Relaxed point defects in YAsO4 (I41/amd)

Each is one defect in a periodic cell, named by the atoms that it adds and removes. Nearby atoms may have rearranged, and its site needn't be the most stable one. Unless it was free, the lattice is the bulk crystal's, which may come from another functional.

One interstitial He atom (As2HeO8Y2), relaxed in r2SCAN with the lattice free:
13
Lattice="7.1009 -7.1985 -0.0464 10.6514 -10.7772 3.0655 -14.2024 7.199 0.0464" pbc="T T T"
He -5.253 0.013 0.048
O -2.359 -1.776 0.353
O -12.005 5.122 0.414
As 3.455 -5.304 0.797
Y -0.09 -1.809 0.822
O -0.188 -4.106 1.327
O -7.117 0.525 1.258
O 3.362 -6.645 1.836
O 10.636 -11.277 1.905
Y 3.46 -8.943 2.34
As -0.095 -5.448 2.366
O 15.394 -16.175 2.763
O 5.748 -8.675 2.795

One interstitial Cu atom (As12CuO48Y12), relaxed in r2SCAN with the lattice free:
73
Lattice="7.0855 -7.0654 0.0237 7.1287 7.1087 0.0788 -24.7956 3.5046 9.3314" pbc="T T T"
O 4.844 -1.794 0.308
O 4.842 5.239 0.321
O 2.28 -1.771 0.353
O 9.368 -1.781 0.36
Y 7.123 -1.835 0.81
As 3.529 1.771 0.842
As 10.635 1.778 0.826
Y 7.084 5.315 0.805
O -0.52 0.415 1.017
O -0.068 2.977 1.209
O 7.128 0.467 1.324
O 7.154 3.048 1.336
O -3.539 0.453 1.82
O 3.53 -4.055 1.865
O 3.602 3.05 1.937
O 3.524 0.469 1.951
As -0.033 1.586 2.248
Y 3.657 -1.853 2.35
As 7.18 1.754 2.421
Y 3.565 5.319 2.388
O -1.295 -1.847 2.82
O 1.27 -1.667 2.859
O -1.236 5.298 2.856
O 1.325 5.274 2.868
Cu 1.637 0.251 3.065
O -8.304 1.73 3.429
O -5.743 1.727 3.413
O -1.241 1.79 3.468
O 1.516 2.004 3.792
Y -3.466 1.76 3.915
Y -3.425 -5.209 4.011
As -0.069 -1.806 3.964
As 0.045 5.303 3.965
O -3.465 -3.009 4.408
O -3.522 -0.47 4.38
O -3.534 4.036 4.402
O -3.586 6.598 4.39
O -7.138 -3.043 5.026
O -7.07 -0.504 4.967
O -7.059 3.977 5.014
O -7.127 6.546 5.031
Y -7.006 1.727 5.483
As -10.599 5.336 5.479
As -3.545 5.317 5.513
Y -6.999 8.885 5.488
O -11.836 1.714 6.039
O -9.255 1.709 5.968
O -4.771 1.777 5.981
O -2.207 1.799 5.982
O -11.949 -1.801 6.54
O -9.383 -1.763 6.526
O -11.907 5.305 6.544
O -9.324 5.322 6.587
Y -14.199 5.292 7.015
As -10.532 1.715 7.081
Y -7.075 5.298 7.116
As -10.57 8.85 7.058
O -14.177 0.441 7.477
O -14.149 3.022 7.505
O -14.154 7.554 7.52
O -7.033 3.048 7.558
O -17.7 0.45 8.067
O -17.701 3.011 8.098
O -10.487 3.016 8.143
O -10.526 0.439 8.19
As -14.152 1.719 8.578
Y -17.718 5.252 8.603
Y -10.669 5.29 8.614
As -14.126 8.83 8.63
O -12.939 5.376 9
O -15.478 -1.824 9.112
O -19.985 5.245 9.071
O -15.471 5.263 9.085

One interstitial Mg atom (As12MgO48Y12), relaxed in r2SCAN with the lattice free:
73
Lattice="7.1411 -7.1052 0.0542 7.1125 7.0777 0.02 -17.7892 10.6494 9.3863" pbc="T T T"
O 4.831 5.299 0.342
O 9.407 -1.805 0.365
O 2.281 -1.847 0.465
O 5.074 -1.734 0.621
As 3.506 1.732 0.793
As 10.699 1.737 0.841
Y 7.079 5.283 0.863
Y 7.153 -1.898 0.975
O 7.189 0.449 1.245
O -0.01 0.439 1.277
O 0.026 2.975 1.28
O 7.095 3.009 1.271
O 3.627 3.038 1.838
O 3.468 0.472 1.9
O 3.551 7.543 1.871
O 3.605 -4.099 1.953
Y 3.692 -1.832 2.284
As 0.005 1.708 2.392
As 7.146 1.711 2.366
Y 3.575 5.3 2.375
O 1.298 -1.808 2.859
O 1.352 5.255 2.906
O 5.833 5.273 2.883
O -1.22 5.22 2.991
O -1.281 8.78 3.404
O 1.291 8.84 3.419
O -1.27 1.73 3.497
O 1.293 1.738 3.484
As 0.027 -1.808 3.947
Y -3.534 1.756 3.922
Y 3.554 1.714 3.953
As 0.085 5.253 4.025
O -3.548 3.973 4.43
O 3.554 4.003 4.423
O -3.57 6.558 4.394
O 3.606 6.574 4.443
O -7.132 4.015 4.998
O -7.141 6.585 5.001
O 0.109 3.992 5.146
O 0.101 6.568 5.079
Y 0.039 8.811 5.446
As -3.564 5.279 5.491
Y -7.081 8.854 5.514
As -3.57 12.384 5.476
O -2.335 8.852 5.82
O -4.819 1.687 5.993
O -2.23 1.774 6.034
O -4.844 8.839 5.964
O -4.85 5.248 6.611
O -9.401 5.277 6.565
O -2.27 5.309 6.609
O -4.836 12.432 6.594
Y -7.175 5.342 6.991
As -10.67 8.791 7.035
As -3.539 8.849 7.062
Y -7.093 12.435 7.075
O -7.18 3.04 7.542
O -7.185 14.666 7.49
O -7.071 7.554 7.574
O -7.116 10.13 7.571
O -10.881 10.131 8.1
As -8.276 15.857 8.149
O -3.719 7.538 8.16
O -10.602 7.554 8.166
O -3.691 10.144 8.164
Y -10.69 5.292 8.64
Y -10.59 12.472 8.593
As -7.09 8.85 8.669
Mg -12.802 10.167 8.66
O -8.387 5.329 9.099
O -12.964 12.14 9.077
O -8.381 12.431 9.124
O -5.816 12.38 9.123

One interstitial F atom (As12FO48Y12, net moment 1 μB), relaxed in r2SCAN with the lattice free:
73
Lattice="7.0542 -7.0463 -0.0359 -3.5184 -3.5621 -9.472 14.1394 14.2192 18.9304" pbc="T T T"
O -1.34 -5.349 -9.183
As 3.528 -8.853 -7.167
O 2.223 -5.289 -6.635
O 4.806 -8.849 -6.062
As 3.514 -5.316 -5.544
Y 0.009 -1.808 -5.539
O 3.571 -4.024 -4.461
O 3.477 -6.596 -4.44
O 1.277 -1.808 -3.468
O 5.766 -5.289 -2.876
O 3.525 -3.058 -1.918
O 3.504 -0.503 -1.858
O 7.063 -2.947 -1.276
O -0.026 -0.497 -1.289
Y 7.043 -5.292 -0.838
As 3.488 -1.807 -0.78
F 6.118 -0.36 -0.848
O 2.233 1.766 -0.326
O 9.28 -1.753 0.274
O 4.707 -1.959 0.383
Y 6.984 -1.75 0.8
As 3.515 1.783 0.776
O 7.039 -4.01 1.202
O 7.152 0.502 1.297
O 3.55 0.474 1.843
O 3.488 3.04 1.905
Y 10.554 -1.761 2.322
As 7.077 1.794 2.372
O 8.3 -1.813 2.814
O 5.761 5.327 2.847
O 5.783 1.772 3.461
O 8.344 1.839 3.488
Y 10.601 1.77 3.858
As 7.051 5.299 3.938
O 10.489 -0.488 4.348
O 10.579 -3.043 4.404
O 7.108 6.585 5.029
O 7.024 4.03 5.055
As 10.555 -1.743 5.478
Y 7.061 1.787 5.533
O 11.923 1.465 5.796
O 9.365 1.86 5.974
O 11.841 -1.689 6.576
O 9.332 5.286 6.611
As 10.722 1.72 6.945
Y 7.058 5.321 7.1
O 14.088 0.534 7.53
O 14.114 3.083 7.521
O 11.387 3.176 7.619
O 10.56 7.596 8.2
As 14.08 1.809 8.639
Y 10.573 5.337 8.668
O 15.403 5.349 9.122
O 12.837 5.359 9.107
O 8.31 5.451 9.155
O 15.362 1.817 9.739
As 14.112 5.346 10.212
Y 10.56 8.872 10.241
O 17.677 4.082 10.667
O 10.566 6.62 10.723
O 14.102 4.056 11.303
O 14.079 6.608 11.336
Y 14.086 8.867 11.823
O 11.841 8.822 12.3
O 16.383 5.368 12.85
O 14.032 10.165 13.836
O 14.199 7.599 13.904
Y 17.683 5.35 14.919
As 14.125 8.913 14.97
O 12.856 12.419 15.446
O 15.415 9.114 16.031
Y 17.639 8.914 16.532
As 14.128 12.426 16.557

One interstitial S atom (As12O48SY12), relaxed in r2SCAN with the lattice free:
73
Lattice="7.1524 -7.0716 0.0785 7.1508 7.0702 0.0551 -17.7915 10.5926 9.3358" pbc="T T T"
O 4.915 5.296 0.323
O 2.192 -1.852 0.368
O 9.547 -1.803 0.472
O 5.179 -1.886 0.808
As 3.588 1.798 0.818
Y 7.115 5.291 0.845
As 10.727 1.793 0.908
Y 7.397 -1.831 1
O -0.03 0.47 1.256
O 7.164 0.462 1.32
O 0.081 3.013 1.294
O 7.168 3.036 1.33
O 3.619 0.499 1.92
O 3.614 7.56 1.909
O 3.56 -4.022 1.983
O 3.544 3.052 1.962
As 0.017 1.728 2.387
As 7.174 1.747 2.419
Y 3.659 5.3 2.437
Y 3.627 -1.78 2.482
O 1.326 -1.732 2.831
O 1.399 5.249 2.937
O 5.904 5.31 2.919
O -1.195 5.278 3.017
O -1.277 8.818 3.429
O 1.304 8.804 3.449
O 1.292 1.705 3.497
O -1.275 1.771 3.473
As 0.062 -1.756 3.943
Y -3.555 1.756 3.955
Y 3.554 1.755 3.981
As 0.111 5.272 4.047
O -3.529 4.006 4.421
O -3.615 6.557 4.414
O 3.649 4.02 4.514
O 3.588 6.578 4.466
O -7.061 4.026 4.943
O -7.104 6.58 4.991
O 0.172 6.571 5.117
O 0.132 3.999 5.158
Y -0.036 8.827 5.427
As -3.534 5.284 5.53
Y -7.15 8.832 5.483
As -3.529 12.391 5.519
O -2.353 8.734 5.872
O -2.253 1.681 5.969
O -4.894 8.834 5.987
O -4.816 1.824 6.053
O -4.811 5.223 6.646
O -2.224 5.328 6.594
O -9.39 5.394 6.554
O -4.801 12.385 6.635
Y -7.127 5.337 7.029
As -3.575 8.814 7.042
As -10.643 8.848 7.055
Y -7.088 12.372 7.084
O -7.744 3.098 7.228
O -7.45 14.629 7.383
O -7.111 7.569 7.531
O -7.067 10.124 7.58
O -10.296 10.132 8.11
O -3.494 10.098 8.149
O -3.523 7.545 8.165
O -10.639 7.576 8.183
As -14.713 8.927 8.295
Y -10.648 5.308 8.62
Y -10.627 12.366 8.598
As -7.019 8.829 8.653
S -12.869 9.677 8.893
O -8.344 5.259 9.133
O -8.354 12.381 9.144
O -5.785 12.443 9.133
O -12.933 12.588 9.054

One interstitial N atom (As12NO48Y12, net moment 1 μB), relaxed in r2SCAN with the lattice free:
73
Lattice="7.1208 -7.096 -0.0014 7.0715 7.0467 0.0445 -17.7486 10.6992 9.4738" pbc="T T T"
N 9.2 2.041 0.219
O 2.263 -1.811 0.345
O 4.821 -1.797 0.32
O 9.364 -1.751 0.305
O 4.804 5.311 0.343
Y 7.089 -1.763 0.799
As 3.51 1.785 0.805
Y 7.06 5.285 0.84
As 10.836 1.854 1.001
O -0.02 0.504 1.284
O 7.047 0.494 1.292
O -0.045 3.062 1.3
O 6.845 3.073 1.348
O 3.537 0.51 1.907
O 3.534 3.072 1.899
O 3.67 7.603 2.012
O 3.891 -3.946 2.066
Y 3.557 -1.717 2.403
As 0.004 1.778 2.4
As 7.06 1.774 2.399
Y 3.542 5.33 2.396
O 1.281 -1.783 2.843
O 1.279 5.327 2.839
O 5.785 5.329 2.914
O -1.293 5.375 2.874
O 1.275 8.915 3.444
O -1.245 1.746 3.54
O 1.308 1.785 3.473
O -1.302 8.796 3.553
As 0.005 5.335 3.949
As 0.006 -1.761 3.954
Y -3.519 1.821 4.025
Y 3.563 1.793 3.972
O -3.624 6.649 4.414
O 3.543 4.043 4.456
O -3.594 4.085 4.47
O 3.528 6.602 4.481
O 0.002 4.039 5.037
O -7.123 4.051 5.054
O -7.087 6.609 5.067
O 0.057 6.6 5.069
As -3.584 5.388 5.538
Y -7.088 8.854 5.545
Y -0.025 8.845 5.567
As -3.576 12.41 5.569
O -4.839 1.763 6.011
O -4.829 8.874 6.022
O -2.275 8.88 6.048
O -2.262 1.837 6.057
O -9.366 5.368 6.627
O -4.863 5.382 6.646
O -2.277 5.447 6.586
O -4.853 12.397 6.675
Y -7.119 5.332 7.116
As -10.691 8.903 7.132
As -3.561 8.892 7.14
Y -7.104 12.37 7.068
O -6.978 10.116 7.527
O -7.107 3.065 7.59
O -7.119 7.583 7.623
O -7.168 14.63 7.656
O -10.656 7.622 8.233
O -10.784 10.186 8.214
O -3.553 10.174 8.244
O -3.577 7.62 8.25
Y -10.638 5.375 8.692
As -14.215 8.883 8.699
As -7.088 8.895 8.692
Y -10.758 12.471 8.696
O -8.575 11.732 8.82
O -8.41 5.37 9.19
O -12.983 12.44 9.156
O -5.854 12.434 9.175

One interstitial P atom (As12O48PY12, net moment 1 μB), relaxed in r2SCAN with the lattice free:
73
Lattice="7.113 -7.0945 0.0115 -3.5295 -3.5357 9.4377 -14.1909 -14.1851 18.8323" pbc="T T T"
O -1.355 -1.535 2.843
O 1.255 -5.555 3.396
O 3.316 -7.516 4.367
As 3.787 -8.822 5.44
Y -0.043 -5.436 5.473
O -2.276 -5.293 6.001
O 2.425 -8.844 6.558
Y 0.177 -8.873 7.041
As -3.563 -5.32 7.11
O 0.041 -11.122 7.522
O 0.046 -6.578 7.513
O -3.504 -6.598 8.218
O -3.591 -4.053 8.22
As 0.054 -12.393 8.637
Y -3.481 -8.853 8.631
O -1.231 -8.823 9.105
O 1.334 -8.818 9.116
O -1.262 -12.393 9.699
O 1.313 -12.412 9.755
As 0.042 -8.813 10.206
Y -3.502 -5.32 10.305
O -3.593 -10.185 10.611
O -3.56 -7.611 10.736
O 0.046 -10.112 11.281
O -7.058 -7.542 11.314
Y -0.074 -12.367 11.764
As -3.573 -8.953 11.763
O -4.79 -12.404 12.218
O -2.273 -12.434 12.187
O -2.257 -16.008 12.898
O -4.836 -8.939 12.887
As -3.513 -12.442 13.323
Y -7.11 -8.805 13.378
O -0.083 -13.693 13.816
O -6.861 -13.637 13.832
O -7.008 -11.082 13.804
O -3.502 -13.721 14.421
O -3.516 -11.17 14.44
Y -3.544 -15.965 14.919
As -6.944 -12.323 14.942
O -5.817 -16.019 15.355
O -8.375 -8.914 15.439
O -5.672 -12.332 16.04
O -8.246 -12.33 16.053
As -7.102 -15.95 16.455
Y -10.628 -12.355 16.575
O -10.597 -14.649 16.84
O -3.496 -17.218 16.977
O -7.034 -14.653 17.534
O -7.112 -17.221 17.57
Y -7.073 -19.522 18.041
As -10.614 -15.912 17.976
O -9.313 -12.376 18.54
O -11.872 -12.369 18.572
O -11.884 -15.877 19.078
O -9.319 -15.903 19.07
Y -7.054 -15.977 19.584
As -10.586 -12.358 19.658
O -7.016 -20.808 20.111
O -7.055 -18.233 20.125
O -10.613 -18.188 20.716
O -10.586 -13.645 20.747
Y -10.507 -15.876 21.108
As -7.053 -19.531 21.21
O -12.742 -16.156 21.567
O -8.353 -19.523 22.293
Y -10.618 -19.542 22.741
As -12.772 -17.021 23.063
P -15.423 -15.756 23.206
O -14.671 -17.12 23.616
O -14.491 -14.702 23.864
O -11.924 -19.427 24.794
O -9.296 -23.099 25.666

One interstitial Ni atom (As12NiO48Y12), relaxed in r2SCAN with the lattice free:
73
Lattice="7.0059 -7.0321 0.0139 7.1388 7.1652 0.0521 -17.5371 10.5071 9.4307" pbc="T T T"
O 2.247 -1.758 0.305
O 4.799 -1.688 0.32
O 9.309 -1.667 0.332
O 4.878 5.405 0.335
Y 7.049 -1.648 0.818
As 3.588 1.773 0.79
As 10.623 1.874 0.828
Y 7.14 5.448 0.781
O 0.028 0.531 1.234
O 0.003 3.106 1.28
O 7.113 3.198 1.303
O 7.029 0.631 1.352
O 3.593 3.07 1.849
O 3.502 -4.012 1.88
O 3.592 0.491 1.897
O 3.589 7.627 1.915
As -0.007 1.799 2.346
Y 3.553 -1.776 2.375
As 7.084 1.937 2.418
Y 3.562 5.353 2.398
O 1.323 5.392 2.814
O 5.904 5.57 2.804
O 1.314 -1.765 2.852
O -1.22 5.349 2.872
O -1.273 1.777 3.464
O 1.268 1.766 3.451
O 1.351 8.93 3.519
O -1.212 9.08 3.533
As 0.009 -1.646 3.898
Y -3.503 1.699 3.939
Y 3.461 1.716 3.907
As 0.082 5.349 3.95
O 3.343 3.949 4.242
O -3.43 3.972 4.422
O -3.461 6.531 4.408
O 3.61 6.627 4.447
Ni -1.887 10.899 4.676
O -7.162 4.041 4.987
O 0.092 4.065 5.043
O -6.925 6.599 5.038
O 0.1 6.63 5.056
As -3.424 5.259 5.519
Y -6.974 8.856 5.523
Y 0.152 8.835 5.588
As -3.143 12.402 5.586
O -4.764 1.794 6.003
O -2.207 1.758 6.022
O -4.716 8.829 6.001
O -2.139 8.777 5.984
O -4.721 5.262 6.601
O -2.137 5.316 6.616
O -4.532 12.346 6.614
O -9.184 5.736 6.812
Y -6.98 5.331 7.133
As -10.494 8.826 7.106
As -3.423 8.859 7.087
Y -6.824 12.367 7.091
O -7.037 3.011 7.527
O -6.904 7.571 7.588
O -6.944 10.131 7.569
O -6.842 14.64 7.606
O -3.44 7.593 8.209
O -10.454 10.131 8.185
O -3.348 10.164 8.161
O -10.595 7.595 8.252
Y -10.498 5.32 8.639
As -14.01 8.777 8.64
As -6.932 8.855 8.681
Y -10.428 12.377 8.656
O -12.677 12.282 9.108
O -8.184 12.388 9.145
O -8.237 5.222 9.161
O -5.624 12.377 9.164
